Relaxed structures: amorphous SiO2/HfO2 with an oxide layer of 75% Ge and 25% Sn

Each slab has the added oxide between SiO2 below and HfO2 above. Learned potentials melted, quenched and relaxed it. DFT then relaxed only its middle, for up to 12 steps.

A slab (Ge6Hf24O112Si24Sn2), relaxed in r2SCAN:
168
Lattice="10.5 0 0 0 10.5 0 0 0 29" pbc="T T F"
O 9.397 2.346 5.157
O 0.727 4.237 5.19
O 8.346 4.826 5.163
O 1.41 1.772 5.626
Si 9.644 3.925 5.558
O 10.32 10.194 5.647
O 3.377 3.662 5.834
O 6.551 6.678 5.77
Si 10.37 1.303 5.942
Si 1.814 3.294 6.037
O 2.364 9.515 6.151
Si 7.235 5.285 6.28
O 6.019 4.172 6.425
O 4.699 8.564 6.375
Si 0.819 9.331 6.602
O 4.219 6.012 6.695
Si 4.443 4.417 6.818
Si 5.361 7.169 6.762
O 0.429 7.787 6.931
O 9.6 4.135 7.145
Si 3.451 9.07 7.279
O 9.992 1.498 7.524
O 1.483 3.366 7.635
O 7.773 5.666 7.79
O 2.749 7.837 8.117
O 0.869 9.965 8.102
O 4.112 3.984 8.342
Si 0.24 4.218 8.264
Si 1.226 7.245 8.279
O 5.928 7.349 8.29
O 4.053 10.207 8.282
O 0.948 5.666 8.375
Si 10.428 0.563 8.777
Si 7.32 6.833 8.839
O 8.317 8.105 8.776
O 6.497 10.134 9.142
O 9.041 0.022 9.265
Si 5.007 0.159 9.48
O 4.951 1.77 9.581
O 10.084 3.63 9.643
Si 7.905 9.48 9.556
Si 4.754 3.361 9.674
O 0.754 7.768 9.737
O 0.809 1.058 10.079
O 6.185 3.986 10.136
O 6.926 6.639 10.399
O 3.659 3.733 10.816
O 4.205 6.4 10.931
O 4.474 10.026 10.856
Si 9.456 3.067 11.063
O 7.883 9.2 11.127
O 8.471 1.759 11.212
Si 1.002 7.418 11.288
O 1.478 5.832 11.43
Si 5.706 6.744 11.499
O 8.419 4.233 11.578
Si 1.218 1.352 11.661
Si 6.79 4.15 11.662
Ge 3.12 5.226 11.653
O 0.242 2.642 11.993
O 10.164 7.969 12.009
O 2.176 8.217 12.038
O 2.737 1.754 12.05
O 5.501 8.132 12.301
O 6.093 5.435 12.383
Si 8.777 8.724 12.389
Si 4.886 9.634 12.376
O 6.173 2.867 12.51
O 1.053 0.02 12.6
O 5.889 0.283 12.934
Sn 7.664 1.149 12.944
O 7.953 7.488 12.997
Hf 4.14 2.636 13.076
O 3.401 4.477 13.212
Si 2.033 9.348 13.208
O 8.806 10.05 13.317
O 3.599 9.771 13.357
O 7.991 5.01 14.105
Ge 8.077 6.696 14.51
O 7.964 2.176 14.618
O 1.465 8.719 14.592
O 10.371 3.528 14.778
O 4.148 1.849 14.882
Ge 8.635 3.709 15.062
O 6.645 7.32 15.306
O 9.464 7.195 15.441
O 2.534 3.476 15.789
Ge 0.964 4.138 15.95
Si 3.13 2.017 16.136
O 1.372 5.825 16.05
Hf 0.724 7.745 16.139
O 1.946 0.949 16.336
Ge 6.805 8.604 16.47
O 8.114 9.748 16.508
O 8.541 4.458 16.627
O 5.368 9.504 16.725
O 0.223 9.157 17.541
O 3.851 2.041 17.655
O 0.59 3.95 17.687
O 2.43 7.389 17.814
O 6.92 1.861 17.91
O 7.137 7.469 17.89
Hf 1.349 0.216 18.117
Hf 8.417 0.415 18.096
O 10.181 1.461 18.067
O 10.264 6.587 18.098
Hf 8.385 5.69 18.157
O 3.175 9.948 18.245
Hf 5.011 0.256 18.291
O 3.519 4.739 18.296
O 6.505 4.784 18.31
Sn 1.645 5.6 18.414
Ge 5.015 5.282 19.026
O 6.794 10.194 18.957
O 8.725 4.114 19.411
Hf 6.925 2.944 19.547
Hf 10.382 2.881 19.517
Hf 3.093 8.345 19.536
O 8.84 9.373 19.527
Hf 3.315 2.905 19.591
Hf 10.318 8.094 19.559
Hf 6.877 8.388 19.701
O 1.66 1.553 19.805
O 4.927 9.172 19.763
O 1.58 4.08 19.898
O 5.006 6.761 19.907
O 1.361 9.368 19.865
O 4.956 1.513 19.992
O 8.539 1.653 20.038
O 8.468 6.815 20.029
O 1.571 6.774 20.1
O 5.058 3.952 20.167
O 3.291 2.652 21.676
O 6.791 2.654 21.677
O 10.285 2.656 21.678
O 3.29 7.904 21.688
O 6.791 7.906 21.689
O 10.283 7.908 21.69
O 3.292 0.126 21.873
O 6.793 0.126 21.877
O 10.292 0.128 21.877
O 3.293 5.379 21.88
O 6.794 5.379 21.881
O 10.293 5.381 21.884
Hf 1.542 1.242 22.159
Hf 5.044 1.241 22.159
Hf 8.542 1.244 22.162
Hf 1.542 6.494 22.173
Hf 5.044 6.493 22.173
Hf 8.542 6.497 22.176
Hf 3.293 3.904 23.262
Hf 6.794 3.903 23.264
Hf 10.293 3.905 23.265
Hf 3.292 9.159 23.268
Hf 6.792 9.159 23.271
Hf 10.291 9.161 23.272
O 1.541 2.611 23.63
O 5.042 2.61 23.631
O 8.541 2.611 23.637
O 1.54 7.865 23.643
O 5.041 7.864 23.645
O 1.546 5.051 23.696
O 5.043 5.05 23.695
O 8.544 5.052 23.697
O 8.54 7.865 23.651
O 1.543 10.306 23.69
O 5.041 10.306 23.691
O 8.543 10.308 23.693

A slab (Ge6Hf24O112Si24Sn2), relaxed in r2SCAN:
168
Lattice="10.5 0 0 0 10.5 0 0 0 29" pbc="T T F"
O 9.19 0.723 5.12
O 6.332 1.3 5.099
O 3.861 0.31 5.263
O 1.359 10.039 5.346
O 3.289 8.157 5.526
O 3.444 5.372 5.679
Si 7.74 1.018 5.874
Si 2.856 9.693 5.909
Si 10.483 0.13 5.991
Si 4.929 1.329 5.953
O 4.402 2.863 6.033
Si 3.821 6.833 6.305
O 5.456 6.79 6.322
Si 3.469 4.04 6.628
O 7.414 4.981 6.592
O 1.947 3.514 6.678
O 8.003 7.577 6.688
O 7.447 10.14 6.655
O 9.841 3.925 6.826
O 0.426 1.409 6.861
O 7.867 2.301 6.86
O 9.927 9.384 6.864
Si 6.879 6.454 7.017
Si 0.567 2.962 7.253
Si 8.284 3.799 7.288
Si 8.409 9.022 7.293
O 5.157 0.792 7.487
O 3.045 9.826 7.539
O 3.082 6.84 7.784
O 3.98 4.497 8.133
O 5.314 8.679 8.307
Si 4.472 10.071 8.312
O 6.716 6.516 8.636
O 0.556 2.949 8.871
O 8.104 3.951 8.88
O 8.279 9.181 8.885
Si 3.47 5.805 8.966
Si 5.757 7.565 9.434
O 10.021 0.483 9.587
Si 0.506 1.726 9.929
O 4.506 6.644 9.887
O 4.239 10.465 9.851
O 2.006 1.178 9.982
O 2.34 5.315 10
Si 9.335 9.6 10.063
Si 7.773 3.988 10.459
O 10.435 8.468 10.474
Si 2.973 0.215 10.819
O 6.311 8.297 10.761
O 6.494 4.897 10.923
O 7.528 2.463 10.992
O 9.149 4.572 11.142
O 2.282 9.309 11.16
O 0.032 2.306 11.354
O 8.431 9.789 11.381
Si 2.322 5.483 11.621
Si 1.061 8.39 11.66
O 6.11 0.308 11.784
Si 6.914 9.422 11.75
O 1.716 6.947 11.927
O 5.164 2.762 12.049
Si 10.253 3.76 11.991
Si 6.509 1.844 12.125
O 3.352 0.935 12.198
O 1.203 4.457 12.201
Ge 5.411 4.481 12.291
O 3.795 5.21 12.272
O 0.369 8.911 13.052
O 6.91 8.769 13.236
O 9.644 3.546 13.488
O 7.189 1.922 13.584
O 6.34 4.64 13.744
Ge 2.979 0.824 13.87
O 1.54 1.675 14.293
O 2.704 9.651 14.287
Ge 1.123 8.98 14.641
O 4.33 1.321 14.834
Hf 7.678 3.426 14.799
Ge 6.714 8.354 14.849
Hf 0.326 3.014 15.009
O 1.607 7.343 15.046
O 5.221 7.417 15.173
O 8.541 5.133 15.459
O 1.056 4.709 15.596
O 8.129 7.732 15.562
O 9.217 2.427 15.825
O 0.103 9.688 15.879
O 6.146 9.589 16.118
Ge 1.085 6.265 16.274
Si 8.567 6.397 16.386
Ge 4.688 8.493 16.437
Hf 4.703 2.184 16.53
O 6.403 3.298 16.453
O 3.167 3.317 16.713
O 3.085 8.932 16.753
O 10.049 6.777 16.929
O 1.983 6.14 17.8
O 7.716 6.12 17.771
Hf 10.106 10.026 17.772
O 8.175 0.615 17.916
O 1.439 0.734 17.948
O 4.619 0.558 17.959
O 4.83 5.562 18.145
O 5.276 8.249 18.119
O 8.525 8.642 18.314
O 0.968 3.566 18.429
Hf 3.11 4.405 18.426
Hf 6.57 4.404 18.442
Sn 6.777 9.663 18.375
O 4.906 3.12 18.494
O 8.607 3.563 18.462
O 1.056 8.731 18.493
Sn 2.825 9.8 18.509
Si 10.048 4.104 19.025
O 10.078 5.643 19.482
O 10.06 0.65 19.648
Hf 8.293 1.724 19.67
Hf 1.307 1.796 19.695
Hf 4.86 6.871 19.733
Hf 1.329 7.078 19.666
Hf 8.334 7.093 19.687
Hf 4.8 1.647 19.815
O 6.535 0.519 19.867
O 6.632 5.75 19.985
O 3.051 5.824 20.019
O 3.164 8.332 19.997
O 3.007 0.573 20.054
O 3.003 3.075 20.112
O 6.666 3.033 20.16
O 6.638 8.304 20.166
O 10.058 3.063 20.306
O 10.059 7.999 20.331
O 1.335 1.865 21.859
O 4.831 1.866 21.861
O 8.334 1.865 21.86
O 1.335 7.116 21.863
O 4.832 7.115 21.864
O 8.331 7.117 21.864
O 1.332 4.387 22.052
O 4.833 4.388 22.056
O 8.333 4.388 22.055
O 1.332 9.637 22.054
O 4.835 9.64 22.053
O 8.332 9.637 22.058
Hf 3.082 3.27 22.345
Hf 6.582 3.27 22.345
Hf 10.082 3.269 22.344
Hf 3.083 8.52 22.347
Hf 10.082 8.52 22.349
Hf 6.581 8.519 22.35
Hf 1.333 0.604 23.441
Hf 4.834 0.604 23.442
Hf 8.333 0.603 23.443
Hf 1.333 5.853 23.442
Hf 4.832 5.854 23.445
Hf 8.333 5.854 23.443
O 3.081 1.894 23.817
O 6.583 1.888 23.812
O 10.082 1.889 23.813
O 3.082 7.144 23.82
O 6.58 7.139 23.82
O 10.083 7.14 23.817
O 3.08 4.702 23.871
O 6.584 4.698 23.874
O 10.083 4.7 23.872
O 6.582 9.948 23.879
O 3.084 9.954 23.87
O 10.083 9.95 23.875

A slab (Ge6Hf24O112Si24Sn2), relaxed in r2SCAN:
168
Lattice="10.5 0 0 0 10.5 0 0 0 29" pbc="T T F"
O 3.067 4.83 5.362
O 4.667 7.1 5.43
O 5.625 4.54 5.482
O 2.52 8.545 5.557
O 5.421 1.825 5.743
O 1.335 2.779 5.771
O 0.708 10.421 5.814
Si 4.436 5.567 5.876
O 0.04 7.7 5.892
O 4.965 9.688 5.875
O 9.241 5.176 6.002
O 7.597 3.036 6.241
Si 4.02 8.399 6.166
O 3.071 0.876 6.263
Si 5.995 3.208 6.347
Si 1.106 8.886 6.274
Si 1.522 1.25 6.377
Si 2.011 4.146 6.404
Si 4.64 0.647 6.508
Si 10.241 6.297 6.67
O 1.077 5.396 6.858
Si 8.636 4.002 6.972
O 4.352 5.691 7.497
O 9.753 3.099 7.713
O 2.792 3.655 7.757
O 3.855 8.33 7.796
O 1.115 1.322 7.922
O 5.402 3.393 7.871
O 1.316 8.785 7.901
O 5.012 0.699 8.092
O 7.817 4.798 8.128
O 9.558 6.74 8.089
Si 4.153 4.334 8.356
Si 10.461 2.067 8.73
Si 2.661 8.774 8.818
Si 8.626 5.834 9.058
O 9.397 0.867 9.188
O 2.923 10.237 9.437
Si 4.392 0.41 9.572
O 4.218 4.62 9.908
O 9.658 4.94 9.922
O 2.779 7.605 9.856
O 7.73 6.686 10.084
O 0.484 2.562 10.187
O 5.246 9.843 10.428
O 4.275 1.735 10.495
O 7.792 9.624 10.55
Si 9.039 0.153 10.596
O 1.646 5.616 10.917
Si 0.062 5.464 11.141
O 10.291 9.746 11.178
Si 2.51 6.94 11.261
O 10.068 7.017 11.305
Si 4.704 4.997 11.397
Si 6.443 9.46 11.418
O 8.468 1.304 11.601
O 6.254 5.303 11.59
Si 7.208 6.596 11.631
Si 0.686 2.767 11.798
O 3.876 6.312 11.852
O 6.33 7.928 11.891
Si 3.816 2.267 11.958
O 2.257 2.555 11.998
Si 0.11 8.384 12.014
O 1.719 8.106 12.097
O 0.007 4.198 12.159
O 4.533 3.666 12.284
O 6.347 10.309 12.825
O 8.149 6.331 12.925
O 0.09 1.818 12.982
O 4.225 1.273 13.176
Ge 8.871 1.627 13.271
O 9.782 8.432 13.427
O 7.911 2.958 13.846
O 0.488 6.158 13.768
Si 5.297 0.314 13.937
O 3.159 7.183 14.089
Ge 9.335 6.731 14.218
O 2.842 4.431 14.33
O 4.284 9.582 14.448
O 8.633 0.401 14.467
Ge 1.991 5.965 14.576
O 1.126 9.891 14.759
O 8.845 5.335 15.212
Ge 4.158 7.961 15.239
O 5.792 0.927 15.336
Hf 7.46 4.046 15.38
Sn 9.796 9.648 15.396
O 2.733 1.99 15.644
Ge 3.589 3.544 15.605
O 5.369 3.534 15.738
O 9.11 7.779 15.718
Hf 2.645 10.464 15.731
O 5.585 7.193 15.77
O 1.91 6.149 16.236
O 3.26 8.631 16.634
O 7.919 2.783 16.802
O 9.606 0.127 17.19
Hf 5.799 1.823 17.192
O 1.573 0.168 17.346
O 3.204 3.758 17.322
O 7.269 5.536 17.482
O 4.053 0.868 17.625
O 0.336 8.313 17.558
O 0.196 2.583 17.832
Hf 5.807 6.99 17.781
O 7.46 8.202 17.766
O 7.298 0.777 17.94
O 0.143 5.748 17.9
O 3.913 6.265 17.903
Hf 1.964 7.094 17.947
Sn 9.163 7.148 17.933
Ge 9.009 1.713 17.986
Hf 2.14 2.037 17.971
O 5.572 3.355 18.651
O 5.385 8.652 18.922
Hf 0.364 9.82 18.984
Hf 3.792 4.679 19.14
O 8.834 3.224 19.196
Hf 0.184 4.295 19.228
Hf 7.245 4.456 19.204
O 2.225 8.707 19.237
Hf 7.31 9.699 19.205
Hf 3.861 9.97 19.205
O 9.182 8.66 19.435
O 2.078 3.422 19.46
O 9.238 0.706 19.57
O 2.114 0.768 19.648
O 5.653 5.816 19.641
O 8.89 5.827 19.636
O 2.076 5.89 19.627
O 5.575 0.533 19.743
O 0.326 4.726 21.286
O 3.823 4.724 21.288
O 7.323 4.726 21.286
O 0.325 9.976 21.284
O 3.823 9.975 21.285
O 7.325 9.976 21.283
O 0.326 2.003 21.479
O 3.825 2.002 21.48
O 7.324 2.002 21.478
O 0.326 7.253 21.48
O 3.825 7.251 21.483
O 7.326 7.252 21.479
Hf 2.074 0.89 21.769
Hf 5.574 0.889 21.768
Hf 9.075 0.89 21.767
Hf 2.074 6.139 21.771
Hf 5.575 6.138 21.771
Hf 9.075 6.139 21.77
Hf 0.326 3.474 22.869
Hf 3.825 3.474 22.87
Hf 7.325 3.474 22.869
Hf 0.325 8.726 22.869
Hf 3.826 8.725 22.87
Hf 7.326 8.725 22.866
O 2.072 4.769 23.246
O 5.574 4.77 23.245
O 9.075 4.768 23.242
O 2.073 10.02 23.243
O 5.576 10.02 23.242
O 9.073 10.019 23.24
O 2.076 2.327 23.294
O 5.575 2.329 23.293
O 9.074 2.327 23.292
O 2.075 7.578 23.295
O 5.576 7.58 23.293
O 9.075 7.578 23.294

A slab (Ge6Hf24O112Si24Sn2), relaxed in r2SCAN:
168
Lattice="10.5 0 0 0 10.5 0 0 0 29" pbc="T T F"
O 4.816 9.271 5.22
O 5.303 1.534 5.347
O 2.946 6.941 5.444
O 7.318 10.379 5.431
O 1.127 8.597 5.534
O 5.71 4.229 5.647
Si 5.718 0.02 5.794
O 1.994 0.681 5.864
O 5.503 6.865 5.928
Si 4.252 7.87 5.936
O 0.053 6.23 6.011
O 7.854 5.862 6.146
Si 1.434 7.113 6.129
O 9.991 10.393 6.138
Si 5.011 2.874 6.229
O 3.381 3.003 6.194
O 0.699 2.908 6.304
Si 8.499 0.38 6.444
O 8.59 2.023 6.421
Si 6.28 5.552 6.435
Si 1.025 9.971 6.363
Si 2.096 2.129 6.62
Si 9.253 5.872 6.979
Si 9.8 2.844 7.151
O 5.594 0.103 7.417
O 3.852 8.416 7.403
O 9.397 4.352 7.517
O 1.685 7.072 7.749
O 5.571 2.79 7.773
O 1.512 9.627 7.893
O 8.112 10.235 7.887
O 6.005 5.307 8.036
O 2.183 1.842 8.224
O 9.069 6.907 8.242
Si 2.499 8.381 8.285
O 10.091 1.973 8.488
Si 6.66 10.375 8.599
Si 5.738 3.947 8.912
O 6.84 8.764 9.065
Si 0.957 1.797 9.324
Si 8.289 7.938 9.387
O 4.325 3.894 9.66
O 6.513 0.852 9.831
O 2.818 8.291 9.855
O 9.504 8.908 9.913
O 6.884 3.745 10.066
O 0.818 0.439 10.186
O 0.976 3.099 10.281
O 7.629 7.277 10.763
O 3.544 5.915 10.892
Si 10.097 10.098 10.88
O 8.888 0.682 11.119
Si 4.028 4.406 11.149
Si 3.491 7.508 11.1
Si 7.283 0.668 11.269
O 4.979 8.044 11.319
Si 6.761 3.549 11.7
Si 6.569 8.139 11.7
O 2.967 3.436 11.846
Si 1.353 3.586 11.757
O 6.867 9.734 11.851
O 1.013 5.175 11.965
O 6.743 1.959 12.074
O 5.353 4.31 12.087
O 0.161 9.52 12.274
O 2.431 7.598 12.372
O 7.915 4.208 12.593
O 0.701 2.636 12.877
Si 1.742 6.198 12.998
O 6.758 7.55 13.168
O 2.892 5.358 13.739
O 0.644 6.902 13.953
Hf 0.913 9.018 14.032
Sn 8.001 4.606 14.503
Ge 0.524 2.896 14.603
O 1.975 0.003 14.72
O 5.302 2.943 14.656
O 10.057 4.355 14.687
Sn 4.313 4.576 14.826
O 6.095 5.553 14.766
Ge 6.171 7.359 14.774
O 8.523 6.402 14.991
O 4.471 7.724 15.039
O 9.844 9.399 15.117
O 9.998 1.702 15.272
O 2.121 2.583 15.331
O 7.517 0.605 15.372
Ge 9.141 0.323 15.835
Si 2.563 1.033 15.831
O 7.105 8.389 15.846
O 4.155 0.859 15.9
Hf 10.273 6.436 15.912
Hf 5.955 1.627 15.995
O 1.489 7.994 16.026
O 7.568 3.418 16.095
O 3.714 5.331 16.48
O 0.938 5.037 16.665
Hf 3.373 7.308 16.712
O 1.967 0.717 17.336
O 9.91 7.696 17.466
Ge 6.596 8.637 17.49
O 9.633 0.179 17.569
O 8.979 5.418 17.599
O 5.259 7.473 17.63
Ge 7.826 4.12 17.734
O 6.179 10.306 17.68
Hf 0.761 9.199 17.841
O 5.768 2.316 17.869
O 3.161 3.232 18.085
O 6.174 4.764 18.093
O 2.748 8.83 18.077
Hf 1.612 4.56 18.358
O 2.625 6.325 18.5
O 8.414 2.811 18.711
Ge 4.777 3.699 18.738
O 7.52 7.898 18.815
O 0.857 2.674 19.181
Hf 2.55 1.473 19.284
Hf 9.455 6.679 19.28
Hf 5.892 0.908 19.412
Hf 9.613 1.374 19.362
Hf 5.97 6.534 19.444
O 0.584 8.127 19.569
O 0.868 0.163 19.718
O 4.146 0.011 19.836
O 4.485 5.084 19.85
O 0.453 5.351 19.792
Hf 2.702 7.823 19.827
O 7.844 0.346 19.89
O 4.485 2.427 19.944
O 7.805 5.572 19.943
O 4.588 7.833 20.09
O 2.552 1.271 21.507
O 6.048 1.268 21.509
O 9.552 1.267 21.513
O 2.554 6.521 21.515
O 6.049 6.518 21.518
O 9.549 6.517 21.518
O 2.546 3.995 21.71
O 6.048 3.993 21.709
O 9.553 3.99 21.709
O 2.548 9.246 21.713
O 6.05 9.24 21.708
O 9.549 9.242 21.704
Hf 0.799 5.106 22.002
Hf 4.298 5.108 22.003
Hf 7.801 5.107 22
Hf 0.798 10.358 21.994
Hf 4.301 10.355 21.995
Hf 7.799 10.356 21.994
Hf 2.549 2.518 23.095
Hf 6.047 2.52 23.093
Hf 9.55 2.521 23.096
Hf 2.549 7.771 23.099
Hf 6.05 7.769 23.1
Hf 9.55 7.773 23.097
O 0.807 1.225 23.468
O 4.301 1.225 23.467
O 7.792 1.228 23.465
O 0.797 3.665 23.528
O 4.295 3.665 23.523
O 7.801 3.667 23.52
O 0.805 6.478 23.471
O 4.3 6.475 23.477
O 7.801 6.477 23.473
O 0.795 8.918 23.522
O 4.301 8.915 23.521
O 7.8 8.919 23.521

A slab (Ge6Hf24O112Si24Sn2), relaxed in r2SCAN:
168
Lattice="10.5 0 0 0 10.5 0 0 0 29" pbc="T T F"
O 3.835 1.949 5.147
O 5.42 7.312 5.146
O 4.566 9.791 5.229
O 7.179 9.641 5.307
O 4.214 4.76 5.394
O 2.009 0.063 5.58
O 0.617 8.298 5.637
O 9.753 10.49 5.639
O 2.869 7.014 5.685
Si 5.799 8.831 5.712
Si 3.579 0.453 5.79
O 0.619 5.64 5.773
Si 4.319 6.324 5.889
O 7.817 1.751 5.996
Si 3.627 3.347 5.993
Si 8.202 0.136 6.119
Si 0.658 9.84 6.135
O 2.006 3.444 6.17
Si 1.352 7.005 6.233
O 9.778 3.491 6.281
Si 0.667 4.243 6.603
Si 8.435 2.931 6.981
O 5.976 8.555 7.305
O 3.978 0.544 7.368
O 4.425 3.103 7.388
O 7.401 4.099 7.504
O 4.625 6.351 7.492
O 0.725 9.852 7.744
O 8.092 10.269 7.714
O 1.272 7.04 7.867
Si 4.677 1.736 8.227
O 0.771 4.534 8.201
O 8.822 2.155 8.348
O 9.231 5.859 8.317
Si 5.634 7.336 8.318
O 6.238 1.427 8.551
Si 7.843 5.157 8.633
Si 7.788 0.97 8.762
O 6.863 6.361 8.767
Si 0.239 6.019 8.953
Si 0.956 8.863 9.064
O 2.576 8.77 9.362
O 5.13 8.053 9.627
O 3.983 1.753 9.747
O 0.102 7.605 9.681
O 7.591 4.446 10.084
O 0.529 10.022 10.186
O 8.21 0.747 10.314
Si 3.807 8.573 10.334
O 0.144 5.265 10.487
O 4.268 9.938 11.064
Si 3.823 0.981 11.164
O 3.56 7.41 11.45
O 9.504 2.992 11.457
Si 7.122 4.974 11.534
Si 8.854 1.516 11.588
Si 0.899 10.484 11.636
O 2.247 0.902 11.683
Si 9.964 4.546 11.73
O 6.034 6.18 11.685
O 6.297 3.755 12.192
O 10.065 0.659 12.288
O 4.813 1.62 12.337
O 8.555 5.274 12.29
Si 4.707 6.781 12.386
O 7.593 1.503 12.632
O 1.103 9.111 12.646
Si 6.193 2.308 12.844
O 0.535 4.663 12.985
O 3.846 5.751 13.34
O 5.272 7.961 13.379
O 3.276 10.001 14.021
O 2.118 2.258 14.111
Sn 0.159 8.771 14.283
O 6.267 2.568 14.481
Sn 1.264 3.917 14.588
Ge 4.463 8.873 14.61
O 8.977 9.695 14.702
Ge 2.486 0.777 14.942
O 9.525 2.292 14.954
O 0.836 0.033 15.124
Ge 3.938 5.901 15.074
Ge 7.757 2.666 15.373
O 5.551 5.343 15.371
O 5.745 9.644 15.461
O 0.313 7.388 15.588
O 3.657 7.595 15.615
Ge 9.718 0.654 15.669
O 2.793 4.758 15.716
O 7.602 7.349 15.838
O 0.161 4.742 15.939
O 7.918 4.271 16.14
O 7.789 1.091 16.214
Ge 6.941 5.806 16.242
Hf 7.461 9.296 16.211
O 3.297 0.944 16.389
Si 0.215 6.152 16.701
O 9.565 10.299 17.218
O 9.492 6.018 17.767
O 1.429 6.392 17.801
O 6.778 5.746 17.968
O 1.757 2.672 18.095
O 4.254 2.708 18.142
O 9.496 2.685 18.093
O 4.066 6.145 18.076
O 4.32 9.538 18.099
O 7.103 9.74 18.081
O 7.012 2.682 18.224
O 1.781 9.621 18.154
Hf 3.12 0.876 18.382
Hf 3.114 4.319 18.425
Hf 3.105 7.962 18.424
Hf 8.243 1.026 18.455
Hf 8.324 4.324 18.499
Hf 0.445 2.66 19.588
O 9.818 8.028 19.64
Hf 5.726 9.558 19.632
Hf 0.443 9.654 19.645
Hf 5.607 2.65 19.669
Hf 5.613 6.185 19.661
Hf 0.264 6.308 19.671
O 9.78 0.816 19.756
O 4.568 0.861 19.83
O 4.504 4.426 19.917
O 9.782 4.487 19.876
O 4.435 7.871 19.929
O 1.808 4.485 19.986
O 1.802 0.95 20.071
O 7.055 0.878 20.105
O 7.063 4.449 20.114
O 1.825 7.807 20.061
O 6.902 7.838 20.102
O 0.639 9.658 21.747
O 5.89 9.653 21.744
O 0.642 2.65 21.753
O 5.888 2.665 21.751
O 0.646 6.152 21.754
O 5.891 6.155 21.752
O 8.416 2.659 21.946
O 3.169 6.157 21.947
O 8.421 6.153 21.941
O 3.166 9.658 21.939
O 3.167 2.659 21.951
O 8.413 9.655 21.951
Hf 2.051 0.907 22.233
Hf 7.304 0.907 22.233
Hf 2.054 4.407 22.239
Hf 7.3 4.408 22.236
Hf 2.054 7.908 22.231
Hf 7.303 7.902 22.233
Hf 4.637 2.659 23.337
Hf 9.888 2.654 23.335
Hf 4.639 6.158 23.337
Hf 9.887 6.153 23.334
Hf 4.637 9.657 23.328
Hf 9.89 9.654 23.332
O 0.681 0.902 23.707
O 5.93 0.909 23.7
O 0.68 4.403 23.709
O 5.931 4.41 23.711
O 0.681 7.909 23.701
O 5.931 7.908 23.704
O 3.49 0.906 23.758
O 8.741 0.908 23.76
O 3.49 4.41 23.768
O 8.739 4.407 23.763
O 3.49 7.911 23.758
O 8.741 7.9 23.76
